Relaxed point defects in Hf8N5 (P-4m2)

Each is one defect in a periodic cell, named by the atoms that it adds and removes. Nearby atoms may have rearranged, and its site needn't be the most stable one. Unless it was free, the lattice is the bulk crystal's, which may come from another functional.

One interstitial N atom (Hf40N26), relaxed in r2SCAN with the lattice free:
66
Lattice="0 0 9.1498 9.0016 -4.5008 0 4.5008 9.0016 0" pbc="T T T"
N 6.76 -2.254 0.003
N 0.002 0 0.004
N 9.002 0.002 0.01
N 2.249 2.244 0.004
N 6.753 2.25 0.004
N 11.258 2.257 0.004
N 4.505 4.499 0.01
N 6.747 6.755 0.003
Hf 4.503 -2.25 0.091
Hf 9.006 -2.255 0.108
Hf 9.006 2.249 0.1
Hf 4.501 2.252 0.1
Hf 4.5 6.756 0.108
Hf 4.513 -0.005 2.244
Hf 8.994 4.505 2.244
N 4.503 -2.25 2.259
N 9.008 -2.257 2.27
Hf 6.741 -2.234 2.336
Hf 0.002 0 2.289
Hf 9.017 0.001 2.255
Hf 2.272 2.249 2.337
N 4.512 2.245 2.254
N 8.995 2.256 2.254
Hf 11.234 2.252 2.337
Hf 4.49 4.5 2.255
Hf 6.766 6.735 2.336
N 4.499 6.758 2.27
Hf 6.753 2.25 2.352
Hf 4.503 -2.25 4.501
Hf 9.011 -2.28 4.477
Hf 4.502 2.236 4.484
Hf 9.005 2.265 4.484
Hf 4.496 6.781 4.477
N 6.765 -2.252 4.577
N 0.002 0 4.578
N 2.251 2.239 4.58
N 6.753 2.25 4.578
N 11.256 2.262 4.58
N 6.742 6.753 4.577
Hf 2.223 -0.007 4.68
Hf 6.768 -0.001 4.673
Hf 2.253 4.501 4.656
Hf 6.739 4.502 4.673
Hf 11.284 4.508 4.68
Hf 6.755 -2.23 6.82
Hf 11.238 2.238 6.821
Hf 2.269 2.263 6.821
Hf 6.753 2.25 6.805
Hf 6.752 6.731 6.82
Hf 0.002 0 6.868
N 2.246 -0.004 6.886
Hf 4.504 -0.013 6.902
N 6.759 0.009 6.903
Hf 9.008 0.01 6.912
N 2.253 4.501 6.898
Hf 4.498 4.491 6.912
N 6.748 4.492 6.903
Hf 9.003 4.514 6.902
N 11.261 4.505 6.886
Hf 2.248 -0.003 9.049
Hf 11.259 4.503 9.049
N 4.505 0.002 9.147
Hf 6.752 -0.002 9.057
Hf 2.253 4.501 9.066
Hf 6.755 4.503 9.057
N 9.002 4.499 9.147
